Relaxed structures from a DFT study of the aqueous cleavage of the Si-O bond of Si(OSiH3)2(CH3)-OSiH3 (a cluster model of a low-k organosilicate) by water (helped by H2PO4⁻); 3 further explicit waters

They can include metastable forms and fragments. Learned potentials proposed many of the starting structures.

The reactants' complex (1 C, 22 H, 11 O, 1 P and 4 Si atoms, charge -1, singlet), relaxed in B3LYP-D4 in a continuum of water:
39
pbc="F F F"
C -1.683 -1.838 0.941
Si -0.055 -1.712 0.109
O 0.717 -3.147 0.151
Si 1.817 -4.202 -0.472
O -0.213 -1.208 -1.438
Si 0.659 -0.886 -2.811
O 0.928 -0.611 0.861
Si 1.945 -0.624 2.179
O -2.2 2.384 -3.554
O -0.218 3.382 -1.898
P -0.078 2.734 -0.556
O 0.426 3.863 0.453
O 1.138 1.685 -0.647
O -1.282 2.022 0.021
O 0.631 3.122 2.987
O -2.76 0.416 -1.588
O -1.428 1.407 2.633
H -2.198 -0.867 0.947
H -2.324 -2.572 0.428
H -1.545 -2.167 1.983
H 1.263 -5.571 -0.371
H 3.078 -4.111 0.3
H 2.078 -3.866 -1.893
H 0.47 -2.011 -3.756
H 0.149 0.361 -3.413
H 2.096 -0.759 -2.476
H 1.182 -1.016 3.386
H 3.048 -1.584 1.946
H 2.477 0.747 2.324
H -1.478 2.781 -3.011
H -2.491 1.631 -2.996
H 0.532 3.572 1.41
H 1.046 0.907 -0.05
H 1.47 2.666 3.154
H -0.062 2.412 2.995
H -2.246 0.998 -0.972
H -2.17 -0.345 -1.713
H -1.323 0.453 2.756
H -1.398 1.554 1.651

The products' complex (1 C, 22 H, 11 O, 1 P and 4 Si atoms, charge -1, singlet), relaxed in B3LYP-D4 in a continuum of water:
39
pbc="F F F"
C 3.542 0.825 -0.181
Si 1.722 1.039 -0.342
O 1.309 2.137 -1.48
Si 1.187 2.579 -3.058
O 1.101 1.563 1.078
Si 0.272 2.729 1.885
O 0.476 -2.099 1.19
Si 1.631 -2.704 2.217
O -1.756 -0.618 1.803
O -2.454 1.598 -2.616
P -2.29 0.492 -1.629
O -3.703 -0.242 -1.468
O -1.984 1.148 -0.2
O -1.225 -0.556 -1.916
O 1.061 -0.415 -0.732
O -3.594 -2.163 0.365
O -1.305 -3.096 -0.859
H 4.023 1.767 0.128
H 3.77 0.057 0.576
H 3.984 0.506 -1.139
H 0.761 1.427 -3.887
H 0.196 3.673 -3.163
H 2.505 3.062 -3.538
H -0.813 2.102 2.674
H -0.297 3.72 0.942
H 1.203 3.419 2.812
H 0.906 -3.454 3.267
H 2.417 -1.601 2.824
H 2.556 -3.612 1.494
H -0.938 -1.16 1.695
H -1.684 -0.195 2.672
H -3.706 -0.986 -0.789
H -1.862 0.492 0.543
H 0.168 -0.437 -1.214
H 0.768 -1.476 0.46
H -2.858 -2.673 -0.054
H -3.123 -1.646 1.053
H -1.28 -2.214 -1.304
H -0.685 -2.987 -0.112

An intermediate (1 C, 22 H, 11 O, 1 P and 4 Si atoms, charge -1, singlet), relaxed in B3LYP-D4 in a continuum of water:
39
pbc="F F F"
C 2.166 1.889 0.882
Si 0.689 1.369 -0.132
O 1.073 2.32 -1.543
Si 1.998 3.539 -2.095
O 0.753 -0.073 -1.011
Si 1.222 -0.228 -2.603
O -0.828 2.04 0.037
Si -1.685 3.062 -0.927
O 1.486 -1.801 2.381
O -2.151 -1.096 1.132
P -2.143 -2.034 -0.054
O -0.629 -2.324 -0.475
O -2.804 -1.285 -1.321
O -2.838 -3.351 0.068
O 0.099 0.274 1.417
O -0.971 -2.606 3.228
O -1.879 -4.969 2.042
H 3.081 1.792 0.275
H 2.063 2.957 1.138
H 2.306 1.33 1.816
H 1.98 4.704 -1.17
H 3.413 3.113 -2.265
H 1.478 3.977 -3.416
H 2.591 0.286 -2.832
H 0.264 0.408 -3.534
H 1.221 -1.69 -2.855
H -1.014 4.376 -1.087
H -1.927 2.47 -2.266
H -2.991 3.279 -0.258
H 2.044 -1.595 3.146
H 0.656 -2.194 2.76
H -0.075 -1.503 -0.572
H -2.514 -0.364 -1.426
H 0.719 -0.435 1.745
H -0.79 -0.175 1.321
H -1.218 -3.503 2.905
H -1.441 -2.009 2.604
H -2.233 -4.441 1.282
H -1.171 -5.511 1.662

An intermediate (1 C, 22 H, 11 O, 1 P and 4 Si atoms, charge -1, singlet), relaxed in B3LYP-D4 in a continuum of water:
39
pbc="F F F"
C -0.298 2.101 2.331
Si -0.233 0.694 1.092
O -1.708 -0.09 1.662
Si -1.966 -1.223 2.797
O 0.677 -0.695 1.447
Si 2.176 -0.919 2.09
O 1.314 1.407 0.299
Si 1.913 2.925 0.162
O -2.167 -0.49 -3.817
O 0.225 0.605 -2.699
P 1.48 -0.349 -2.78
O 2.331 -0.074 -1.492
O 0.971 -1.836 -2.68
O 2.229 -0.158 -4.043
O -0.916 0.79 -0.463
O -2.66 -1.224 -1.231
O -0.309 -2.505 -0.544
H -1.022 1.913 3.136
H -0.604 3.032 1.823
H 0.687 2.289 2.785
H -1.159 -0.989 4.028
H -1.664 -2.6 2.321
H -3.403 -1.191 3.186
H 2.522 0.187 3.016
H 3.221 -1.024 1.046
H 2.141 -2.193 2.85
H 2.924 2.929 -0.926
H 2.577 3.375 1.413
H 0.854 3.913 -0.178
H -0.218 0.707 -1.761
H -1.936 -1.224 -4.407
H 1.908 0.508 -0.746
H 0.483 -2.092 -1.817
H -1.711 0.222 -0.561
H -2.61 -1.044 -2.203
H -1.208 -2.139 -0.719
H -3.575 -1.48 -1.043
H -1.309 -0.082 -3.578
H 0.042 -1.976 0.203
